Relaxed structures from a DFT study of Si on As's site at the As core of the Frank partial of vacancy type in GaAs (F-43m)

They can include metastable forms and reference structures, such as a clean host or a free molecule. Learned potentials proposed many of the starting structures, and made any amorphous part.

The defect in the dipole's cell (As307Ga308Si, net moment 0.9 μB), relaxed in r2SCAN:
616
Lattice="21.3215 -21.2769 -1.8854 20.0624 21.2769 1.9412 0 0 16.0337" pbc="T T T"
Ga 26.289 -11.043 0.027
As 26.291 -8.584 0.032
Ga 28.538 -7.617 0.005
As 33.07 -7.456 0.031
Ga 7.869 -6.625 0.043
As 28.511 -5.208 0.021
Ga 24.008 -4.544 0.04
As 7.921 -4.16 0.027
Ga 30.555 -3.883 0.033
As 35.28 -3.736 0.049
Ga 10.287 -3.594 -0.044
Ga 3.356 -2.954 0.029
As 24.103 -2.11 0.039
Ga 29.542 -1.698 0.035
Ga 26.366 -1.223 0.021
As 3.496 -0.471 0.042
As 37.71 -0.356 0.049
As 19.107 -18.344 0.091
Ga 21.495 -17.582 0.093
As 21.584 -15.119 0.073
Ga 23.942 -14.341 0.059
Ga 16.948 -14.102 0.078
As 23.97 -11.877 0.05
As 17.001 -11.637 0.071
Ga 19.348 -10.95 0.066
Ga 12.433 -10.401 0.079
As 19.379 -8.5 0.064
As 12.446 -7.948 0.091
Ga 21.701 -7.756 0.053
Ga 14.814 -7.386 0.062
Ga 35.274 -6.263 0.05
As 21.707 -5.31 0.053
As 14.845 -4.956 0.063
Ga 17.19 -4.328 0.07
Ga 37.64 -2.852 0.055
As 17.246 -1.909 0.091
Ga 19.56 -1.173 0.069
Ga 12.673 -0.605 0.089
Ga 14.948 2.114 0.216
As 12.598 1.734 0.872
Ga 9.473 7.564 1.784
As 7.361 6.181 1.937
As 14.092 7.654 1.922
As 9.534 10.025 1.874
As 16.307 11.025 1.948
Ga 11.684 11.33 1.911
Ga 27.461 -14.293 2.033
As 27.474 -11.79 2.039
Ga 29.687 -10.626 2.012
As 29.761 -8.162 2.029
Ga 25.15 -7.769 2.038
Ga 31.892 -6.787 2.039
As 25.15 -5.317 2.041
Ga 27.408 -4.388 2.024
As 31.888 -4.273 2.038
As 4.507 -3.833 2.032
Ga 6.898 -3.163 2.031
Ga 34.056 -2.935 2.046
As 27.728 -1.957 2.028
Ga 22.996 -1.247 2.047
As 7.17 -0.652 2.024
As 34.066 -0.306 2.04
Ga 4.815 0.313 2.022
Ga 31.876 0.993 2.03
As 22.989 1.18 2.043
Ga 25.296 1.955 2.03
As 4.971 2.816 2.01
As 32.157 3.477 2.021
Ga 7.381 3.601 2.013
Ga 34.542 4.031 2.024
As 25.302 4.363 2.021
As 18.537 4.524 2.042
Ga 27.648 4.93 2.019
Ga 20.824 5.305 2.025
As 34.652 6.518 2.013
As 27.725 7.364 2.004
As 20.846 7.744 1.991
Ga 30.105 7.868 2.008
Ga 23.159 8.484 1.996
Ga 16.336 8.583 1.961
As 30.125 10.325 2
As 23.188 10.927 1.981
Ga 25.528 11.612 1.988
Ga 18.612 11.867 1.963
As 25.566 14.058 1.977
As 18.637 14.322 1.954
Ga 20.978 15.106 1.965
As 21.045 17.565 1.958
As 22.682 -18.408 2.103
Ga 17.939 -17.492 2.094
As 25.119 -15.15 2.067
As 18.063 -15.013 2.081
Ga 20.425 -14.28 2.078
As 20.48 -11.816 2.069
As 13.548 -11.336 2.072
Ga 22.816 -11.048 2.056
Ga 15.9 -10.716 2.075
As 22.841 -8.589 2.054
As 15.923 -8.266 2.076
As 8.96 -7.562 2.054
Ga 18.27 -7.623 2.069
Ga 11.31 -6.955 2.064
As 18.295 -5.187 2.073
As 11.323 -4.475 2.064
Ga 20.608 -4.454 2.061
Ga 13.731 -4.111 2.069
As 20.69 -2.018 2.063
As 13.703 -1.716 2.071
Ga 16.078 -1.076 2.081
Ga 38.952 0.453 2.052
As 16.255 1.316 2.091
Ga 18.52 2.093 2.061
Ga 13.991 5.259 2.123
As 11.568 4.742 2.533
As 12.744 1.494 3.388
As 10.849 6.88 3.662
Ga 12.895 8.277 3.904
As 12.891 10.711 3.922
As 15.148 14.249 3.943
As 17.503 17.598 3.948
As 19.968 20.876 3.949
Ga 26.275 -11.042 4.043
As 26.282 -8.581 4.046
As 12.449 -7.936 4.044
Ga 28.513 -7.584 4.025
As 33.075 -7.468 4.041
As 28.497 -5.185 4.036
Ga 24.013 -4.546 4.048
Ga 30.554 -3.881 4.04
As 35.28 -3.736 4.049
Ga 3.356 -2.959 4.028
Ga 29.541 -1.697 4.019
Ga 26.369 -1.228 4.044
As 3.501 -0.475 4.001
Ga 1.163 0.395 3.997
As 30.535 0.499 4.038
Ga 35.36 0.515 4.036
As 26.4 1.152 4.043
Ga 21.86 2.019 4.048
Ga 15.039 2.111 4.026
As 8.555 2.61 4.047
As 35.618 3.047 4.032
Ga 3.753 3.648 3.996
As 28.736 4.12 4.042
As 21.915 4.454 4.035
Ga 31.125 4.481 4.037
Ga 24.221 5.195 4.041
Ga 17.43 5.347 4.044
As 31.211 6.939 4.017
Ga 33.577 7.481 4.02
As 24.272 7.625 4
As 17.438 7.78 3.985
Ga 26.612 8.281 3.987
Ga 19.734 8.588 3.996
As 26.642 10.714 3.986
As 19.749 11.036 3.974
Ga 29.017 11.257 4
Ga 15.131 11.771 3.951
Ga 22.075 11.8 3.982
As 22.121 14.255 3.972
Ga 24.475 14.973 3.982
Ga 17.467 15.129 3.956
Ga 19.872 18.399 3.957
As 19.108 -18.345 4.102
Ga 21.497 -17.585 4.107
As 21.582 -15.121 4.085
Ga 23.939 -14.345 4.075
Ga 16.946 -14.108 4.083
As 23.962 -11.879 4.063
As 17.002 -11.642 4.076
Ga 19.348 -10.952 4.073
Ga 12.438 -10.389 4.06
As 19.381 -8.502 4.071
Ga 21.704 -7.758 4.06
Ga 14.814 -7.368 4.086
Ga 7.86 -6.632 4.059
Ga 35.276 -6.264 4.056
As 21.712 -5.312 4.062
As 14.838 -4.932 4.095
Ga 17.188 -4.324 4.078
As 7.901 -4.162 4.063
Ga 37.639 -2.851 4.062
As 24.106 -2.112 4.052
As 17.245 -1.905 4.067
Ga 19.558 -1.166 4.056
Ga 12.708 -0.792 4.136
As 37.708 -0.354 4.054
Ga 8.245 0.106 4.148
As 19.562 1.264 4.091
As 15.169 4.506 4.085
Ga 10.272 -3.644 4.174
Ga 11.028 3.088 4.249
As 10.352 -1.226 4.821
Ga 28.614 1.83 4.798
Ga 9.558 7.324 5.786
As 9.598 9.875 5.831
As 7.348 6.145 5.901
As 13.994 7.528 5.939
Ga 11.684 11.309 5.924
Ga 27.495 -14.313 6.048
As 27.488 -11.804 6.035
Ga 29.715 -10.668 5.955
As 29.773 -8.189 6.002
Ga 31.89 -6.784 6.037
Ga 27.408 -4.381 6.045
As 31.888 -4.267 6.045
As 4.47 -3.848 6.042
As 27.746 -1.952 6.045
As 34.126 -0.336 6.049
Ga 4.665 0.335 6.033
Ga 31.935 0.873 6.039
As 22.944 1.168 6.05
Ga 25.223 1.915 6.037
As 4.954 2.818 6.001
As 32.154 3.413 6.03
Ga 7.38 3.595 6.021
Ga 34.528 4.021 6.035
As 25.342 4.344 6.027
Ga 27.672 5.065 6.024
Ga 20.808 5.294 6.04
As 34.65 6.509 6.026
As 27.71 7.461 6.011
As 20.858 7.736 5.997
Ga 30.107 7.887 6.015
Ga 16.25 8.517 5.979
Ga 23.168 8.484 6.002
As 30.132 10.339 6.007
As 23.189 10.925 5.988
As 16.283 10.98 5.961
Ga 25.533 11.59 5.996
Ga 18.591 11.845 5.974
As 25.563 14.041 5.99
As 18.627 14.307 5.963
Ga 20.97 15.098 5.972
As 21.043 17.559 5.962
As 22.693 -18.407 6.115
Ga 17.937 -17.491 6.103
As 25.137 -15.15 6.075
As 18.06 -15.011 6.091
Ga 20.421 -14.279 6.087
As 20.478 -11.815 6.078
As 13.537 -11.316 6.077
Ga 22.812 -11.045 6.067
Ga 15.899 -10.729 6.08
As 22.84 -8.587 6.065
As 15.924 -8.285 6.078
Ga 25.148 -7.764 6.051
As 8.973 -7.571 6.062
Ga 18.269 -7.629 6.076
Ga 11.36 -7.09 6.077
As 25.15 -5.313 6.054
As 18.291 -5.194 6.078
As 11.411 -4.665 6.084
Ga 20.604 -4.461 6.066
Ga 13.746 -4.011 6.104
Ga 6.84 -3.167 6.066
Ga 34.072 -2.95 6.054
As 20.663 -2.026 6.067
As 13.855 -1.568 6.146
Ga 22.974 -1.259 6.054
Ga 16.203 -1.034 6.088
As 6.924 -0.638 6.086
Ga 38.96 0.451 6.06
As 16.057 1.369 6.133
Ga 18.387 2.109 6.079
As 18.508 4.536 6.069
Ga 13.899 5.079 6.072
As 12.103 3.448 6.384
As 10.38 -1.194 7.35
Ga 28.614 1.831 7.272
As 10.704 6.862 7.844
Ga 12.827 8.2 7.937
As 12.874 10.663 7.934
Ga 26.289 -11.043 8.044
As 26.291 -8.584 8.049
Ga 28.538 -7.617 8.022
As 33.069 -7.454 8.048
As 28.511 -5.208 8.038
Ga 10.284 -3.625 7.994
Ga 3.355 -2.954 8.049
Ga 26.366 -1.223 8.038
Ga 8.322 0.192 7.98
Ga 1.163 0.396 8.035
As 30.533 0.499 8.038
As 26.4 1.157 8.032
As 35.617 3.044 8.039
Ga 3.773 3.649 8.008
As 28.736 4.126 8.011
As 21.923 4.451 8.039
Ga 31.125 4.482 8.018
Ga 24.226 5.194 8.013
As 31.211 6.94 8.017
Ga 33.573 7.495 8.024
As 24.27 7.624 8.011
As 17.448 7.78 7.981
Ga 26.61 8.277 8.031
Ga 19.741 8.585 7.99
As 26.639 10.709 8.011
As 19.749 11.032 7.98
Ga 29.011 11.252 8.01
Ga 15.11 11.757 7.956
Ga 22.073 11.795 7.989
As 15.142 14.243 7.951
As 22.111 14.249 7.98
Ga 24.461 14.961 7.987
Ga 17.463 15.128 7.963
As 17.504 17.599 7.955
Ga 19.879 18.402 7.965
As 19.993 20.88 7.957
As 19.107 -18.344 8.108
Ga 21.495 -17.582 8.111
As 21.584 -15.119 8.09
Ga 23.943 -14.341 8.077
Ga 16.947 -14.102 8.094
As 23.97 -11.877 8.067
As 17.002 -11.637 8.088
Ga 19.348 -10.951 8.082
Ga 12.433 -10.403 8.093
As 19.379 -8.5 8.08
As 12.447 -7.95 8.106
Ga 21.701 -7.756 8.069
Ga 14.815 -7.388 8.077
Ga 7.866 -6.633 8.061
Ga 35.274 -6.262 8.067
As 21.709 -5.31 8.07
As 14.846 -4.957 8.084
Ga 24.009 -4.545 8.058
Ga 17.192 -4.328 8.084
As 7.916 -4.167 8.053
Ga 30.555 -3.884 8.051
As 35.28 -3.735 8.066
Ga 37.64 -2.852 8.072
As 24.104 -2.11 8.056
As 17.248 -1.91 8.107
Ga 29.542 -1.698 8.052
Ga 19.561 -1.173 8.084
Ga 12.702 -0.603 8.121
As 3.496 -0.47 8.062
As 37.71 -0.356 8.066
Ga 35.361 0.513 8.061
As 19.567 1.258 8.053
Ga 21.864 2.017 8.054
As 8.585 2.817 8.05
As 15.112 4.521 8.116
Ga 17.386 5.35 8.078
Ga 14.956 2.116 8.232
Ga 10.723 4.352 8.168
As 12.603 1.735 8.883
Ga 9.47 7.569 9.802
As 14.093 7.655 9.94
As 9.533 10.029 9.891
Ga 11.684 11.332 9.928
Ga 29.687 -10.626 10.031
As 29.761 -8.161 10.047
Ga 27.409 -4.389 10.042
As 4.508 -3.832 10.049
As 27.728 -1.957 10.046
Ga 4.824 0.313 10.04
Ga 31.876 0.992 10.046
Ga 25.296 1.955 10.047
As 4.973 2.818 10.028
As 32.157 3.476 10.038
Ga 7.383 3.604 10.045
Ga 34.542 4.03 10.04
As 25.302 4.362 10.038
Ga 27.648 4.929 10.035
Ga 20.825 5.304 10.041
As 7.36 6.184 9.954
As 34.652 6.517 10.029
As 27.725 7.363 10.02
As 20.845 7.743 10.008
Ga 30.105 7.866 10.023
Ga 23.159 8.483 10.011
Ga 16.337 8.584 9.978
As 30.125 10.323 10.015
As 23.187 10.926 9.998
As 16.307 11.026 9.966
Ga 25.527 11.61 10.004
Ga 18.613 11.867 9.98
As 25.563 14.055 9.995
As 18.637 14.323 9.971
Ga 20.978 15.106 9.982
As 21.045 17.565 9.975
As 22.682 -18.409 10.12
Ga 17.939 -17.492 10.111
As 25.121 -15.15 10.084
As 18.063 -15.013 10.098
Ga 20.426 -14.28 10.095
Ga 27.462 -14.292 10.052
As 20.48 -11.816 10.085
As 27.474 -11.788 10.057
As 13.547 -11.337 10.088
Ga 22.816 -11.048 10.073
Ga 15.901 -10.716 10.091
As 22.841 -8.589 10.071
As 15.922 -8.266 10.093
Ga 25.15 -7.769 10.056
As 8.961 -7.562 10.072
Ga 18.27 -7.624 10.085
Ga 11.314 -6.957 10.079
Ga 31.892 -6.787 10.056
As 25.15 -5.318 10.059
As 18.294 -5.187 10.09
As 11.317 -4.482 10.1
Ga 20.608 -4.455 10.077
As 31.888 -4.273 10.056
Ga 13.726 -4.107 10.087
Ga 6.9 -3.154 10.059
Ga 34.057 -2.934 10.063
As 20.689 -2.018 10.078
As 13.706 -1.71 10.111
Ga 22.997 -1.248 10.064
Ga 16.081 -1.079 10.098
As 7.172 -0.642 10.063
As 34.067 -0.306 10.057
Ga 38.953 0.453 10.068
As 22.989 1.18 10.06
As 16.253 1.314 10.111
Ga 18.52 2.092 10.079
As 18.537 4.523 10.059
Ga 13.993 5.261 10.142
As 11.572 4.746 10.555
As 12.739 1.494 11.393
As 10.849 6.885 11.678
Ga 12.896 8.279 11.921
As 12.891 10.713 11.939
Ga 28.514 -7.584 12.043
Ga 3.357 -2.957 12.046
Ga 29.54 -1.697 12.038
As 3.503 -0.474 12.019
Ga 1.167 0.394 12.013
Ga 15.029 2.105 12.045
As 35.618 3.047 12.049
Ga 3.755 3.647 12.014
As 31.211 6.939 12.034
Ga 33.577 7.48 12.037
As 24.273 7.626 12.016
As 17.438 7.779 12.003
Ga 26.614 8.28 12.003
Ga 19.735 8.587 12.013
As 26.643 10.715 12.003
As 19.749 11.035 11.991
Ga 29.02 11.256 12.016
Ga 15.131 11.772 11.968
Ga 22.076 11.8 11.999
As 15.148 14.25 11.959
As 22.121 14.256 11.989
Ga 24.476 14.975 12
Ga 17.467 15.13 11.973
As 17.503 17.598 11.965
Ga 19.873 18.4 11.974
As 19.969 20.876 11.966
As 19.108 -18.345 12.119
Ga 21.497 -17.586 12.124
As 21.583 -15.122 12.102
Ga 23.94 -14.345 12.091
Ga 16.946 -14.108 12.1
As 23.962 -11.879 12.08
As 17.002 -11.642 12.093
Ga 19.349 -10.952 12.09
Ga 26.276 -11.042 12.061
Ga 12.441 -10.389 12.077
As 26.282 -8.581 12.063
As 19.38 -8.502 12.088
As 12.448 -7.936 12.063
Ga 21.703 -7.758 12.077
As 33.075 -7.468 12.058
Ga 14.814 -7.365 12.103
Ga 7.865 -6.624 12.076
Ga 35.275 -6.264 12.073
As 21.711 -5.312 12.078
As 28.498 -5.185 12.054
As 14.832 -4.929 12.116
Ga 24.012 -4.547 12.065
Ga 17.185 -4.327 12.094
As 7.91 -4.16 12.08
Ga 30.554 -3.881 12.058
As 35.28 -3.736 12.065
Ga 37.639 -2.851 12.079
As 24.105 -2.112 12.069
As 17.245 -1.907 12.086
Ga 19.559 -1.168 12.073
Ga 26.369 -1.228 12.062
Ga 12.622 -0.813 12.147
As 37.709 -0.354 12.071
As 30.535 0.499 12.055
Ga 35.361 0.515 12.053
As 26.4 1.153 12.06
As 19.559 1.263 12.109
Ga 21.859 2.019 12.065
As 8.548 2.6 12.059
As 28.737 4.12 12.059
As 15.17 4.502 12.103
As 21.914 4.453 12.052
Ga 31.126 4.48 12.054
Ga 24.222 5.195 12.057
Ga 17.431 5.345 12.062
Ga 10.281 -3.556 12.187
Ga 8.367 0.063 12.167
Ga 11.014 3.083 12.258
Si 10.356 -1.219 12.843
Ga 28.615 1.829 12.816
Ga 9.559 7.322 13.804
As 9.599 9.874 13.849
As 7.349 6.144 13.918
Ga 11.684 11.309 13.941
Ga 29.716 -10.67 13.973
As 29.774 -8.19 14.02
Ga 4.678 0.331 14.049
As 4.958 2.817 14.017
As 32.154 3.413 14.047
Ga 7.386 3.592 14.027
As 25.343 4.345 14.044
Ga 27.674 5.064 14.041
As 34.65 6.509 14.043
As 13.993 7.523 13.954
As 27.712 7.463 14.028
As 20.858 7.736 14.014
Ga 30.11 7.887 14.032
Ga 16.248 8.515 13.996
Ga 23.17 8.485 14.019
As 30.133 10.341 14.025
As 23.19 10.926 14.006
As 16.282 10.979 13.977
Ga 25.536 11.592 14.013
Ga 18.591 11.844 13.991
As 25.565 14.044 14.007
As 18.627 14.307 13.98
Ga 20.97 15.098 13.989
As 21.044 17.56 13.979
As 22.694 -18.407 14.132
Ga 17.937 -17.491 14.119
As 25.138 -15.151 14.092
As 18.06 -15.011 14.107
Ga 20.422 -14.279 14.103
Ga 27.496 -14.314 14.063
As 20.478 -11.815 14.095
As 27.489 -11.805 14.053
As 13.537 -11.315 14.096
Ga 22.812 -11.045 14.084
Ga 15.899 -10.729 14.097
As 22.839 -8.587 14.082
As 15.923 -8.284 14.095
Ga 25.148 -7.764 14.068
As 8.977 -7.566 14.079
Ga 18.268 -7.629 14.093
Ga 11.365 -7.081 14.096
Ga 31.89 -6.785 14.054
As 25.15 -5.313 14.071
As 18.288 -5.194 14.096
As 11.402 -4.661 14.083
Ga 20.603 -4.462 14.082
Ga 27.407 -4.381 14.061
As 31.889 -4.268 14.062
Ga 13.734 -3.999 14.125
As 4.474 -3.846 14.058
Ga 6.842 -3.148 14.075
Ga 34.072 -2.95 14.071
As 20.661 -2.027 14.085
As 27.746 -1.952 14.061
As 13.849 -1.555 14.146
Ga 22.973 -1.259 14.071
Ga 16.196 -1.042 14.107
As 6.931 -0.627 14.081
As 34.127 -0.336 14.066
Ga 38.962 0.451 14.076
Ga 31.935 0.872 14.057
As 22.944 1.169 14.067
Ga 25.223 1.915 14.054
Ga 18.382 2.106 14.097
Ga 34.528 4.021 14.052
As 18.507 4.534 14.086
Ga 13.894 5.073 14.087
Ga 20.808 5.293 14.058
As 16.05 1.364 14.15
As 12.104 3.433 14.39
As 10.38 -1.184 15.319
Ga 28.615 1.832 15.289
As 10.707 6.853 15.86
Ga 8.348 0.173 15.975
As 26.4 1.158 16.049
Ga 3.775 3.648 16.019
As 28.736 4.127 16.028
Ga 31.126 4.482 16.035
Ga 24.227 5.194 16.031
As 31.211 6.941 16.035
Ga 33.574 7.495 16.041
As 24.271 7.625 16.029
As 17.447 7.779 15.997
Ga 12.827 8.197 15.951
Ga 26.612 8.279 16.049
Ga 19.74 8.585 16.008
As 12.874 10.662 15.951
As 26.641 10.712 16.029
As 19.749 11.032 15.996
Ga 29.015 11.256 16.028
Ga 15.11 11.756 15.973
Ga 22.074 11.796 16.007
As 15.142 14.243 15.967
As 22.112 14.249 15.997
Ga 24.462 14.965 16.004
Ga 17.463 15.128 15.98
As 17.504 17.599 15.972
Ga 19.879 18.402 15.982
As 19.994 20.88 15.974
Ga 1.163 0.396 16.054
As 30.533 0.5 16.055
Ga 35.362 0.513 16.078
As 19.567 1.258 16.07
Ga 21.863 2.017 16.072
As 8.588 2.809 16.061
As 35.618 3.044 16.056
As 15.11 4.519 16.131
As 21.923 4.452 16.056
Ga 17.384 5.349 16.095
Ga 10.723 4.336 16.173
